Relaxed structures: F-43m ScPtSb(100) on P4mm BaTiO3(100)

4 cells of ScPtSb(100) on 5 of BaTiO3(100), with [01-1] along [02-1]; the film is strained by +0.7% and −0.8% in the plane and +0.2% along its normal. The learned potential PET-MAD placed the film on the substrate, for up to three pairs of terminations. DFT then relaxed up to 6 Å on each side of the interface, with the rest of the substrate held and the rest of the film rigid, and the same atoms of each slab alone.

The strained slab of F-43m ScPtSb(100) alone (28 Pt, 28 Sb and 28 Sc atoms), relaxed in r2SCAN+rVV10:
84
Lattice="-7.9523 4.0379 0 -3.9762 -8.0758 0 0 0 34.56" pbc="T T F"
Pt -5.062 -4.727 6.67
Pt -7.05 1.33 6.67
Sb -2.917 -5.817 7.675
Sb -7.206 -3.638 7.675
Sb -1.242 -1.619 7.675
Sb -4.905 0.24 7.674
Sc -6.07 -6.78 7.842
Sc -10.017 -4.693 7.842
Sc -4.053 -2.675 7.842
Sc -8.058 -0.723 7.842
Pt -4.069 -7.756 9.398
Pt -8.045 -5.738 9.398
Pt -2.081 -3.719 9.398
Pt -6.057 -1.7 9.398
Sc -3.078 -5.736 10.909
Sc -7.048 -3.722 10.91
Sc -1.083 -1.703 10.91
Sc -5.066 0.321 10.909
Sb -6.057 -6.748 10.96
Sb -10.034 -4.729 10.96
Sb -4.069 -2.711 10.96
Sb -8.045 -0.691 10.96
Pt -5.064 -4.731 12.514
Pt -9.04 -2.712 12.514
Pt -3.076 -0.693 12.514
Pt -7.052 1.326 12.514
Sc -6.059 -6.75 14.101
Sb -3.077 -5.739 14.11
Sc -10.035 -4.731 14.101
Sb -7.053 -3.72 14.11
Sc -4.071 -2.712 14.101
Sb -1.089 -1.701 14.11
Sc -8.047 -0.693 14.101
Sb -5.065 0.318 14.11
Pt -4.07 -7.76 15.689
Pt -8.046 -5.741 15.689
Pt -2.082 -3.722 15.689
Pt -6.058 -1.703 15.689
Sb -6.059 -6.748 17.285
Sc -3.077 -5.74 17.276
Sb -10.035 -4.729 17.285
Sc -7.053 -3.721 17.276
Sb -4.071 -2.711 17.285
Sc -1.089 -1.702 17.276
Sb -8.047 -0.692 17.285
Sc -5.065 0.317 17.276
Pt -5.064 -4.731 18.864
Pt -9.04 -2.712 18.864
Pt -3.076 -0.693 18.864
Pt -7.052 1.326 18.864
Sc -6.059 -6.75 20.45
Sb -3.077 -5.739 20.46
Sc -10.035 -4.731 20.45
Sb -7.053 -3.72 20.46
Sc -4.071 -2.712 20.45
Sb -1.089 -1.701 20.46
Sc -8.047 -0.693 20.45
Sb -5.065 0.318 20.46
Pt -4.07 -7.76 22.039
Pt -8.046 -5.741 22.039
Pt -2.082 -3.722 22.039
Pt -6.058 -1.703 22.039
Sb -6.055 -6.75 23.613
Sc -3.073 -5.737 23.622
Sb -10.036 -4.729 23.613
Sc -7.052 -3.725 23.624
Sb -4.072 -2.71 23.613
Sc -1.088 -1.706 23.624
Sb -8.043 -0.694 23.613
Sc -5.061 0.32 23.622
Pt -5.063 -4.733 25.188
Pt -9.041 -2.714 25.188
Pt -3.076 -0.695 25.188
Pt -7.051 1.324 25.188
Sc -6.091 -6.731 26.704
Sc -10.004 -4.749 26.703
Sc -4.039 -2.73 26.703
Sc -8.08 -0.674 26.704
Sb -3.002 -5.591 26.902
Sb -7.128 -3.877 26.901
Sb -1.164 -1.858 26.901
Sb -4.99 0.466 26.902
Pt -4.073 -7.765 27.89
Pt -6.061 -1.708 27.89

The interface (25 Ba, 75 O, 28 Pt, 28 Sb, 28 Sc and 25 Ti atoms), relaxed in r2SCAN+rVV10:
209
Lattice="-7.9523 4.0379 0 -3.9762 -8.0758 0 0 0 56" pbc="T T F"
O -3.88 -6.147 7.114
O -9.894 -4.188 7.136
O -5.917 -4.189 7.136
O -7.856 -2.109 7.114
O -3.88 -2.109 7.114
O -9.893 -0.151 7.136
O -5.917 -0.151 7.136
O -1.941 -0.151 7.136
O -7.856 1.929 7.114
O -3.88 1.929 7.114
Ti -6.04 -5.98 7.246
Ti -10.016 -1.942 7.246
Ti -6.04 -1.942 7.246
Ti -2.064 -1.942 7.246
Ti -6.04 2.096 7.246
Ba -7.971 -4.029 9.047
Ba -3.995 -4.029 9.047
Ba -7.971 0.009 9.047
Ba -3.995 0.009 9.047
Ba -0.019 0.009 9.047
O -5.942 -6.109 9.126
O -9.918 -2.072 9.126
O -5.942 -2.072 9.126
O -1.966 -2.072 9.126
O -5.942 1.966 9.126
O -3.928 -6.114 11.114
Ti -6.033 -5.975 11.132
O -9.921 -4.141 11.116
O -5.945 -4.141 11.116
O -7.904 -2.076 11.114
O -3.928 -2.076 11.114
Ti -10.009 -1.937 11.132
Ti -6.033 -1.937 11.132
Ti -2.057 -1.937 11.132
O -9.921 -0.103 11.116
O -5.945 -0.103 11.116
O -1.969 -0.103 11.116
O -7.904 1.962 11.114
O -3.928 1.962 11.114
Ti -6.033 2.101 11.132
Ba -3.976 -8.063 13.1
O -5.964 -6.101 13.1
Ba -7.952 -4.025 13.1
Ba -3.976 -4.025 13.1
O -9.94 -2.064 13.1
O -5.964 -2.063 13.1
O -1.988 -2.063 13.1
Ba -7.952 0.013 13.1
Ba -3.976 0.013 13.1
O -5.964 1.974 13.1
O -3.976 -6.101 15.088
Ti -5.964 -5.989 15.088
O -9.94 -4.123 15.088
O -5.964 -4.123 15.088
O -7.952 -2.064 15.088
O -3.976 -2.063 15.088
Ti -9.94 -1.951 15.088
Ti -5.964 -1.951 15.088
Ti -1.988 -1.951 15.088
O -9.94 -0.085 15.088
O -5.964 -0.085 15.088
O -1.988 -0.085 15.088
O -7.952 1.974 15.088
O -3.976 1.974 15.088
Ti -5.964 2.087 15.088
Ba -3.976 -8.063 17.076
O -5.964 -6.101 17.076
Ba -7.952 -4.025 17.076
Ba -3.976 -4.025 17.076
O -9.94 -2.064 17.076
O -5.964 -2.063 17.076
O -1.988 -2.063 17.076
Ba -7.952 0.013 17.076
Ba -3.976 0.013 17.076
O -5.964 1.974 17.076
O -3.976 -6.101 19.064
Ti -5.964 -5.989 19.064
O -9.94 -4.123 19.064
O -5.964 -4.123 19.064
O -7.952 -2.064 19.064
O -3.976 -2.063 19.064
Ti -9.94 -1.951 19.064
Ti -5.964 -1.951 19.064
Ti -1.988 -1.951 19.064
O -9.94 -0.085 19.064
O -5.964 -0.085 19.064
O -1.988 -0.085 19.064
O -7.952 1.974 19.064
O -3.976 1.974 19.064
Ti -5.964 2.087 19.064
Ba -3.995 -8.048 21.034
O -5.982 -6.106 21.031
Ba -7.927 -4.011 21.035
Ba -3.979 -4.026 21.033
O -9.939 -2.084 21.022
O -1.969 -2.061 21.034
O -5.96 -2.049 21.023
Ba -7.977 -0.007 21.034
Ba -3.959 -0.009 21.034
O -5.964 1.981 21.095
O -3.977 -6.104 23.04
O -7.943 -2.053 23.035
O -3.967 -2.041 23.037
Ti -5.968 2.056 22.979
Ti -5.956 -6.016 23.105
O -9.929 -4.146 23.092
O -5.974 -4.112 23.059
Ti -9.947 -1.976 23.089
Ti -2.009 -1.955 23.101
Ti -5.977 -1.94 23.094
O -9.933 -0.074 23.059
O -1.981 -0.066 23.061
O -5.971 -0.028 23.093
O -7.923 1.973 23.11
O -3.998 1.967 23.11
Ba -3.987 -4.024 24.919
O -9.919 -2.102 24.934
O -5.969 -2.038 24.937
O -5.94 -6.111 24.975
Ba -7.897 -4.006 24.965
O -2.006 -2.056 24.976
Ba -8.027 -0.009 24.981
Ba -3.977 0.023 25.001
Ba -7.94 4.027 24.99
O -5.967 1.979 25.215
Pt -5.936 2.006 27.283
Pt -3.938 -4.045 27.995
Sb -6.157 -2.936 28.704
Sb -9.673 -1.116 28.704
Sb -3.892 0.969 28.72
Sb -7.97 3.061 28.721
Sc -5.022 -6.206 28.859
Sc -8.958 -4.134 28.861
Sc -2.862 -1.878 28.856
Sc -6.877 0.081 28.86
Pt -6.946 -5.072 30.422
Pt -10.9 -3.053 30.417
Pt -4.934 -0.996 30.417
Pt -8.889 1.023 30.421
Sc -5.931 -3.038 31.926
Sc -9.902 -1.011 31.926
Sc -3.944 0.999 31.948
Sc -7.914 3.028 31.948
Sb -4.932 -6.057 31.972
Sb -8.911 -4.041 31.991
Sb -2.949 -2.028 31.971
Sb -6.923 -0.007 31.991
Pt -3.94 -4.043 33.536
Pt -7.916 -2.024 33.536
Pt -1.952 -0.005 33.536
Pt -5.928 2.014 33.536
Sc -4.935 -6.062 35.123
Sc -8.911 -4.043 35.123
Sb -5.929 -3.032 35.132
Sc -2.947 -2.024 35.123
Sb -9.905 -1.013 35.132
Sc -6.923 -0.005 35.123
Sb -3.941 1.006 35.132
Sb -7.917 3.025 35.132
Pt -6.922 -5.053 36.711
Pt -10.898 -3.034 36.711
Pt -4.934 -1.015 36.711
Pt -8.91 1.004 36.711
Sb -4.935 -6.06 38.307
Sb -8.911 -4.041 38.307
Sc -5.929 -3.033 38.297
Sb -2.947 -2.022 38.307
Sc -9.905 -1.014 38.297
Sb -6.923 -0.004 38.307
Sc -3.941 1.005 38.297
Sc -7.917 3.024 38.297
Pt -3.94 -4.043 39.886
Pt -7.916 -2.024 39.886
Pt -1.952 -0.005 39.886
Pt -5.928 2.014 39.886
Sc -4.935 -6.062 41.472
Sc -8.911 -4.043 41.472
Sb -5.929 -3.032 41.481
Sc -2.947 -2.024 41.472
Sb -9.905 -1.013 41.481
Sc -6.923 -0.005 41.472
Sb -3.941 1.006 41.481
Sb -7.917 3.025 41.481
Pt -6.922 -5.053 43.061
Pt -10.898 -3.034 43.061
Pt -4.934 -1.015 43.061
Pt -8.91 1.004 43.061
Sb -4.931 -6.062 44.634
Sb -8.912 -4.041 44.634
Sc -5.928 -3.037 44.646
Sb -2.948 -2.022 44.634
Sc -9.901 -1.011 44.644
Sb -6.919 -0.006 44.634
Sc -3.937 1.008 44.644
Sc -7.916 3.02 44.646
Pt -3.939 -4.045 46.21
Pt -7.917 -2.026 46.209
Pt -1.952 -0.007 46.209
Pt -5.927 2.012 46.21
Sc -4.967 -6.043 47.726
Sc -8.88 -4.061 47.725
Sc -2.915 -2.042 47.725
Sc -6.956 0.014 47.726
Sb -6.004 -3.189 47.923
Sb -9.831 -0.865 47.924
Sb -3.866 1.155 47.924
Sb -7.992 2.868 47.923
Pt -10.902 -3.039 48.912
Pt -4.937 -1.02 48.912
